Relaxed structures from a DFT study of CCHCO adsorbed on Rh(111)

They can include metastable forms and reference structures, such as a clean host or a free molecule. Learned potentials proposed many of the starting structures, and made any amorphous part.

A slab (C3HORh64), relaxed in rev-vdW-DF2 with the first 32 atoms held:
69
Lattice="10.7803 0 0 -5.3901 9.336 0 0 0 22.5" pbc="T T F"
Rh 0 1.556 6
Rh 2.695 1.556 6
Rh 5.39 1.556 6
Rh 8.085 1.556 6
Rh -1.347 3.89 6
Rh 1.347 3.89 6
Rh 4.043 3.89 6
Rh 6.738 3.89 6
Rh -2.695 6.224 6
Rh 0 6.224 6
Rh 2.695 6.224 6
Rh 5.39 6.224 6
Rh -4.043 8.558 6
Rh -1.348 8.558 6
Rh 1.348 8.558 6
Rh 4.043 8.558 6
Rh 1.347 0.778 8.2
Rh 4.043 0.778 8.2
Rh 6.738 0.778 8.2
Rh 9.433 0.778 8.2
Rh 0 3.112 8.2
Rh 2.695 3.112 8.2
Rh 5.39 3.112 8.2
Rh 8.085 3.112 8.2
Rh -1.347 5.446 8.2
Rh 1.347 5.446 8.2
Rh 4.043 5.446 8.2
Rh 6.738 5.446 8.2
Rh -2.695 7.78 8.2
Rh 0 7.78 8.2
Rh 2.695 7.78 8.2
Rh 5.39 7.78 8.2
Rh 2.694 0.015 10.348
Rh 0 0.004 10.352
Rh 5.389 0.008 10.364
Rh 8.086 0.001 10.376
Rh 1.341 2.326 10.375
Rh 4.037 2.346 10.364
Rh 6.738 2.342 10.363
Rh 9.436 2.324 10.374
Rh -0.006 4.667 10.366
Rh 2.687 4.674 10.367
Rh 5.384 4.677 10.364
Rh 8.079 4.67 10.371
Rh -1.357 7.008 10.364
Rh 1.348 7.005 10.363
Rh 4.049 7 10.385
Rh 6.718 7.002 10.371
Rh 2.729 1.586 12.529
Rh 5.381 1.572 12.527
Rh 8.033 1.589 12.527
Rh -1.348 3.883 12.538
Rh 1.328 3.879 12.538
Rh 4.034 3.908 12.526
Rh 6.724 3.92 12.535
Rh -2.686 6.218 12.54
Rh -0.012 6.223 12.526
Rh 2.649 6.206 12.534
Rh -1.341 8.57 12.537
Rh 1.313 8.566 12.53
Rh -3.95 8.529 12.559
Rh 3.955 8.546 12.566
Rh -0.011 1.579 12.665
Rh 5.382 6.238 12.718
C -5.32 9.26 13.738
C 5.043 6.964 14.596
C 4.731 8.423 14.623
O 4.985 6.191 15.518
H 4.135 8.797 15.464

A slab (C3HORh64), relaxed in rev-vdW-DF2 with the first 32 atoms held:
69
Lattice="10.7803 0 0 -5.3901 9.336 0 0 0 22.5" pbc="T T F"
Rh 0 1.556 6
Rh 2.695 1.556 6
Rh 5.39 1.556 6
Rh 8.085 1.556 6
Rh -1.347 3.89 6
Rh 1.347 3.89 6
Rh 4.043 3.89 6
Rh 6.738 3.89 6
Rh -2.695 6.224 6
Rh 0 6.224 6
Rh 2.695 6.224 6
Rh 5.39 6.224 6
Rh -4.043 8.558 6
Rh -1.348 8.558 6
Rh 1.348 8.558 6
Rh 4.043 8.558 6
Rh 1.347 0.778 8.2
Rh 4.043 0.778 8.2
Rh 6.738 0.778 8.2
Rh 9.433 0.778 8.2
Rh 0 3.112 8.2
Rh 2.695 3.112 8.2
Rh 5.39 3.112 8.2
Rh 8.085 3.112 8.2
Rh -1.347 5.446 8.2
Rh 1.347 5.446 8.2
Rh 4.043 5.446 8.2
Rh 6.738 5.446 8.2
Rh -2.695 7.78 8.2
Rh 0 7.78 8.2
Rh 2.695 7.78 8.2
Rh 5.39 7.78 8.2
Rh 1.338 2.329 10.349
Rh -0.003 4.66 10.348
Rh 2.695 -0.001 10.357
Rh 8.07 0.001 10.384
Rh 10.764 0.003 10.361
Rh -1.346 2.343 10.373
Rh 4.039 2.334 10.366
Rh 6.737 2.337 10.367
Rh -2.684 4.668 10.377
Rh 2.68 4.678 10.366
Rh 5.386 4.67 10.37
Rh -1.349 7.004 10.367
Rh 1.348 6.998 10.366
Rh 4.032 7.003 10.362
Rh 6.731 6.997 10.361
Rh 0.017 9.326 10.395
Rh -0.003 1.518 12.527
Rh 2.684 1.55 12.537
Rh 5.381 1.582 12.53
Rh 8.09 1.591 12.535
Rh 4.047 3.891 12.54
Rh 6.742 3.897 12.539
Rh 5.36 6.223 12.537
Rh -2.753 6.253 12.524
Rh -0.069 6.29 12.548
Rh -4.058 8.56 12.522
Rh -1.389 8.591 12.526
Rh 4.052 8.563 12.521
Rh 1.417 3.834 12.576
Rh 1.363 8.612 12.626
Rh -1.366 3.882 12.682
Rh 2.687 6.211 12.656
C 0.116 4.632 13.778
C 1.407 6.666 14.191
C 0.358 5.747 14.635
O 1.509 7.862 14.637
H -0.298 6.036 15.465

A slab (C3HORh64), relaxed in rev-vdW-DF2 with the first 32 atoms held:
69
Lattice="10.7803 0 0 -5.3901 9.336 0 0 0 22.5" pbc="T T F"
Rh 0 1.556 6
Rh 2.695 1.556 6
Rh 5.39 1.556 6
Rh 8.085 1.556 6
Rh -1.347 3.89 6
Rh 1.347 3.89 6
Rh 4.043 3.89 6
Rh 6.738 3.89 6
Rh -2.695 6.224 6
Rh 0 6.224 6
Rh 2.695 6.224 6
Rh 5.39 6.224 6
Rh -4.043 8.558 6
Rh -1.348 8.558 6
Rh 1.348 8.558 6
Rh 4.043 8.558 6
Rh 1.347 0.778 8.2
Rh 4.043 0.778 8.2
Rh 6.738 0.778 8.2
Rh 9.433 0.778 8.2
Rh 0 3.112 8.2
Rh 2.695 3.112 8.2
Rh 5.39 3.112 8.2
Rh 8.085 3.112 8.2
Rh -1.347 5.446 8.2
Rh 1.347 5.446 8.2
Rh 4.043 5.446 8.2
Rh 6.738 5.446 8.2
Rh -2.695 7.78 8.2
Rh 0 7.78 8.2
Rh 2.695 7.78 8.2
Rh 5.39 7.78 8.2
Rh 2.697 4.682 10.344
Rh 8.079 0.002 10.368
Rh 10.772 0.012 10.373
Rh -1.345 2.335 10.377
Rh 1.338 2.337 10.366
Rh 4.034 2.337 10.362
Rh 6.737 2.337 10.362
Rh -2.695 4.67 10.375
Rh 0.004 4.678 10.372
Rh 5.386 4.676 10.362
Rh -4.045 7.007 10.367
Rh -1.345 6.992 10.372
Rh 1.336 6.995 10.372
Rh 4.03 7.01 10.367
Rh -2.702 9.332 10.369
Rh -0.007 9.33 10.363
Rh 2.735 1.521 12.534
Rh 8.031 1.532 12.537
Rh 5.381 1.554 12.523
Rh 4.03 3.894 12.529
Rh 6.696 3.893 12.528
Rh -2.745 6.247 12.525
Rh 2.682 6.215 12.525
Rh 5.365 6.237 12.529
Rh -1.354 8.547 12.533
Rh 1.325 8.539 12.531
Rh -4.068 8.582 12.539
Rh 4.031 8.576 12.531
Rh -1.457 3.924 12.593
Rh 1.411 3.861 12.576
Rh -0.005 1.548 12.688
Rh -0.018 6.208 12.722
C 0.043 3.189 13.793
C -0.692 4.051 14.642
C -0.337 5.504 14.607
H -1.312 3.706 15.479
O -0.349 6.275 15.533

A slab (C3HORh64), relaxed in rev-vdW-DF2 with the first 32 atoms held:
69
Lattice="10.7803 0 0 -5.3901 9.336 0 0 0 22.5" pbc="T T F"
Rh 0 1.556 6
Rh 2.695 1.556 6
Rh 5.39 1.556 6
Rh 8.085 1.556 6
Rh -1.347 3.89 6
Rh 1.347 3.89 6
Rh 4.043 3.89 6
Rh 6.738 3.89 6
Rh -2.695 6.224 6
Rh 0 6.224 6
Rh 2.695 6.224 6
Rh 5.39 6.224 6
Rh -4.043 8.558 6
Rh -1.348 8.558 6
Rh 1.348 8.558 6
Rh 4.043 8.558 6
Rh 1.347 0.778 8.2
Rh 4.043 0.778 8.2
Rh 6.738 0.778 8.2
Rh 9.433 0.778 8.2
Rh 0 3.112 8.2
Rh 2.695 3.112 8.2
Rh 5.39 3.112 8.2
Rh 8.085 3.112 8.2
Rh -1.347 5.446 8.2
Rh 1.347 5.446 8.2
Rh 4.043 5.446 8.2
Rh 6.738 5.446 8.2
Rh -2.695 7.78 8.2
Rh 0 7.78 8.2
Rh 2.695 7.78 8.2
Rh 5.39 7.78 8.2
Rh 1.346 7.013 10.35
Rh 8.079 0.007 10.366
Rh -1.353 2.344 10.376
Rh 1.34 2.33 10.367
Rh 4.033 2.328 10.362
Rh 6.731 2.334 10.364
Rh -0.01 4.672 10.37
Rh 2.686 4.672 10.363
Rh 5.39 4.675 10.36
Rh 8.083 4.666 10.368
Rh -4.048 7.013 10.374
Rh -1.344 7.009 10.358
Rh 4.037 7.011 10.359
Rh -5.379 9.332 10.406
Rh -2.694 9.327 10.375
Rh -0.008 9.332 10.365
Rh 5.367 1.53 12.527
Rh -0.032 1.595 12.54
Rh 2.691 1.571 12.528
Rh 8.068 1.575 12.531
Rh 1.384 3.863 12.535
Rh 4.037 3.888 12.523
Rh 6.684 3.86 12.529
Rh 2.677 6.228 12.53
Rh 5.33 6.22 12.522
Rh 1.318 8.55 12.527
Rh 4.002 8.568 12.533
Rh -2.802 6.212 12.567
Rh 0.06 6.201 12.597
Rh -4.103 8.605 12.622
Rh -1.346 3.886 12.701
Rh -1.362 8.533 12.65
C -1.292 5.542 13.828
C -2.409 7.695 14.204
C -2.156 6.318 14.65
O -3.385 8.389 14.652
H -2.751 5.907 15.474
